Relaxed structures: Fm-3m Pt(111) on I4/mmm ZrH2(101)

12 cells of Pt(111) on 8 of ZrH2(101), with [10-1] along [10-1]; the film is strained by +1.7% and −3.0% in the plane and +0.9% along its normal. The learned potential PET-MAD placed the film on the substrate, for up to three pairs of terminations. DFT then relaxed up to 6 Å on each side of the interface, with the rest of the substrate held and the rest of the film rigid, and the same atoms of each slab alone.

The interface (H64Pt72Zr32), relaxed in r2SCAN+rVV10:
168
Lattice="-4.8123 2.9819 0 -7.391 -11.9277 0 0 0 38.4" pbc="T T F"
H -11.273 -7.457 7.593
H -7.943 -7.457 7.593
H -9.425 -4.475 7.593
H -6.095 -4.475 7.593
H -7.578 -1.493 7.593
H -4.248 -1.493 7.593
H -5.73 1.489 7.593
H -2.4 1.489 7.593
Zr -8.094 -9.432 8.458
Zr -9.576 -6.45 8.458
Zr -6.246 -6.45 8.458
Zr -7.729 -3.468 8.458
Zr -4.399 -3.468 8.458
Zr -5.881 -0.486 8.458
Zr -2.551 -0.486 8.458
Zr -4.033 2.496 8.458
H -9.774 -8.393 9.118
H -6.444 -8.393 9.118
H -7.926 -5.411 9.118
H -4.596 -5.411 9.118
H -6.079 -2.43 9.118
H -2.749 -2.429 9.118
H -4.231 0.552 9.118
H -0.901 0.552 9.118
H -8.32 -9.294 10.486
H -9.803 -6.312 10.486
H -6.473 -6.312 10.486
H -7.955 -3.33 10.486
H -4.625 -3.33 10.486
H -6.107 -0.348 10.486
H -2.777 -0.348 10.486
H -4.259 2.634 10.486
Zr -9.993 -8.256 11.244
Zr -6.663 -8.256 11.244
Zr -8.145 -5.274 11.244
Zr -4.815 -5.274 11.244
Zr -6.297 -2.292 11.244
Zr -2.967 -2.292 11.244
Zr -4.45 0.69 11.244
Zr -1.12 0.69 11.244
H -6.844 -10.207 11.926
H -8.327 -7.225 11.926
H -4.997 -7.224 11.926
H -6.479 -4.243 11.926
H -3.149 -4.243 11.926
H -4.631 -1.261 11.926
H -1.301 -1.261 11.926
H -2.784 1.721 11.926
H -10.159 -8.152 13.322
H -6.826 -8.148 13.322
H -8.302 -5.169 13.32
H -4.973 -5.174 13.312
H -6.459 -2.191 13.323
H -3.126 -2.187 13.322
H -4.606 0.792 13.312
H -1.28 0.79 13.32
Zr -7.021 -10.089 14.012
Zr -8.508 -7.111 14.012
Zr -5.166 -7.114 14.012
Zr -6.644 -4.135 14.016
Zr -3.325 -4.133 14.011
Zr -1.467 -1.155 14.015
Zr -4.802 -1.147 14.011
Zr -2.954 1.83 14.012
H -11.971 -9.068 14.732
H -6.811 -6.115 14.729
H -8.274 -3.123 14.747
H -4.95 -3.101 14.748
H -6.45 -0.151 14.742
H -3.098 -0.145 14.746
H -8.656 -9.08 14.765
H -10.139 -6.097 14.766
H -7.058 -10.084 16.115
H -8.525 -7.074 16.112
H -5.168 -7.08 16.085
H -6.651 -4.144 16.081
H -3.375 -4.12 16.11
H -4.829 -1.1 16.108
H -1.459 -1.141 16.079
H -2.985 1.823 16.087
H -10.342 -8.084 16.831
H -6.964 -8.008 16.82
H -8.782 -11.038 16.919
H -8.432 -5.102 16.922
Zr -8.286 -3.134 16.921
Zr -5.014 -3.119 16.946
H -6.605 -2.054 16.851
H -3.307 -2.106 16.862
Zr -6.456 -0.075 16.938
Zr -3.087 -0.125 16.918
Zr -8.665 -9.039 16.96
Zr -10.169 -6.097 16.962
Zr -6.772 -6.069 16.952
Zr -4.606 2.807 16.953
H -5.094 -5.076 17.294
H -4.743 0.859 17.321
Pt -9.622 -10.203 19.214
Pt -9.532 -4.689 19.211
Pt -7.01 -3.566 19.212
Pt -2.121 -1.032 19.216
Pt -7.112 -9.022 19.264
Pt -9.469 -7.459 19.259
Pt -4.651 -4.968 19.259
Pt -4.599 -2.204 19.331
Pt -7.065 -0.82 19.332
Pt -4.625 0.47 19.254
Pt -11.939 -8.677 19.46
Pt -7.113 -6.272 19.466
Pt -10.316 -6.093 21.64
Pt -5.45 -3.599 21.645
Pt -3.01 -2.368 21.646
Pt -7.875 -2.14 21.634
Pt -5.44 -0.86 21.644
Pt -2.994 0.347 21.61
Pt -7.972 -10.306 21.672
Pt -10.327 -8.832 21.671
Pt -7.914 -7.607 21.693
Pt -5.478 -6.335 21.666
Pt -7.907 -4.837 21.651
Pt -5.387 1.855 21.67
Pt -11.158 -7.452 23.944
Pt -6.286 -4.954 23.943
Pt -3.851 -3.722 23.946
Pt -6.266 -2.225 23.929
Pt -3.831 -0.994 23.937
Pt -1.401 0.253 23.942
Pt -3.792 1.736 23.949
Pt -8.753 -8.939 23.97
Pt -6.309 -7.698 23.955
Pt -8.721 -6.202 23.952
Pt -8.694 -3.473 23.955
Pt -6.234 0.508 23.951
Pt -9.575 -10.27 26.215
Pt -7.141 -9.028 26.215
Pt -11.982 -8.779 26.215
Pt -9.547 -7.537 26.215
Pt -7.112 -6.294 26.215
Pt -4.677 -5.052 26.215
Pt -9.518 -4.804 26.215
Pt -7.083 -3.561 26.215
Pt -4.648 -2.319 26.215
Pt -2.213 -1.076 26.215
Pt -7.054 -0.828 26.215
Pt -4.619 0.415 26.215
Pt -7.969 -10.365 28.483
Pt -10.376 -8.874 28.483
Pt -7.941 -7.632 28.483
Pt -5.506 -6.389 28.483
Pt -10.347 -6.141 28.483
Pt -7.912 -4.898 28.483
Pt -5.477 -3.656 28.483
Pt -3.042 -2.413 28.483
Pt -7.883 -2.165 28.483
Pt -5.448 -0.922 28.483
Pt -3.013 0.32 28.483
Pt -5.42 1.811 28.483
Pt -8.77 -8.962 30.791
Pt -6.335 -7.72 30.791
Pt -11.177 -7.471 30.791
Pt -8.742 -6.229 30.791
Pt -6.307 -4.987 30.791
Pt -3.872 -3.744 30.791
Pt -8.713 -3.496 30.791
Pt -6.278 -2.253 30.791
Pt -3.843 -1.011 30.791
Pt -1.408 0.232 30.791
Pt -6.249 0.48 30.791
Pt -3.814 1.723 30.791

The strained slab of Fm-3m Pt(111) alone (Pt72), relaxed in r2SCAN+rVV10:
72
Lattice="-4.8123 2.9819 0 -7.391 -11.9277 0 0 0 25.6" pbc="T T F"
Pt -9.527 -10.213 7.109
Pt -7.093 -8.97 7.109
Pt -11.934 -8.722 7.109
Pt -9.499 -7.479 7.109
Pt -7.064 -6.237 7.109
Pt -4.629 -4.995 7.11
Pt -9.47 -4.746 7.109
Pt -7.035 -3.504 7.109
Pt -4.6 -2.261 7.109
Pt -2.165 -1.018 7.109
Pt -7.006 -0.77 7.109
Pt -4.572 0.473 7.109
Pt -7.94 -10.343 9.409
Pt -10.346 -8.852 9.409
Pt -7.911 -7.609 9.409
Pt -5.476 -6.367 9.409
Pt -10.317 -6.118 9.409
Pt -7.883 -4.876 9.409
Pt -5.447 -3.633 9.409
Pt -3.012 -2.391 9.409
Pt -7.854 -2.142 9.409
Pt -5.418 -0.9 9.409
Pt -2.984 0.343 9.409
Pt -5.39 1.833 9.409
Pt -8.743 -8.956 11.674
Pt -6.309 -7.714 11.674
Pt -11.149 -7.466 11.674
Pt -8.714 -6.223 11.674
Pt -6.28 -4.98 11.675
Pt -3.845 -3.738 11.674
Pt -8.686 -3.489 11.675
Pt -6.251 -2.247 11.674
Pt -3.816 -1.004 11.674
Pt -1.381 0.238 11.674
Pt -6.222 0.487 11.674
Pt -3.787 1.729 11.674
Pt -9.574 -10.3 13.933
Pt -7.139 -9.057 13.933
Pt -11.981 -8.809 13.933
Pt -9.546 -7.566 13.933
Pt -7.111 -6.324 13.933
Pt -4.676 -5.081 13.933
Pt -9.517 -4.833 13.933
Pt -7.082 -3.59 13.933
Pt -4.647 -2.348 13.933
Pt -2.212 -1.105 13.933
Pt -7.053 -0.857 13.933
Pt -4.618 0.386 13.933
Pt -7.968 -10.394 16.201
Pt -10.375 -8.903 16.201
Pt -7.94 -7.661 16.201
Pt -5.505 -6.419 16.201
Pt -10.346 -6.17 16.201
Pt -7.911 -4.928 16.201
Pt -5.476 -3.685 16.201
Pt -3.041 -2.443 16.201
Pt -7.882 -2.194 16.201
Pt -5.447 -0.952 16.201
Pt -3.012 0.291 16.201
Pt -5.419 1.782 16.201
Pt -8.769 -8.992 18.509
Pt -6.335 -7.749 18.509
Pt -11.176 -7.501 18.509
Pt -8.741 -6.258 18.509
Pt -6.306 -5.016 18.509
Pt -3.871 -3.773 18.509
Pt -8.712 -3.525 18.509
Pt -6.277 -2.282 18.509
Pt -3.842 -1.04 18.509
Pt -1.407 0.203 18.509
Pt -6.248 0.451 18.509
Pt -3.813 1.694 18.509
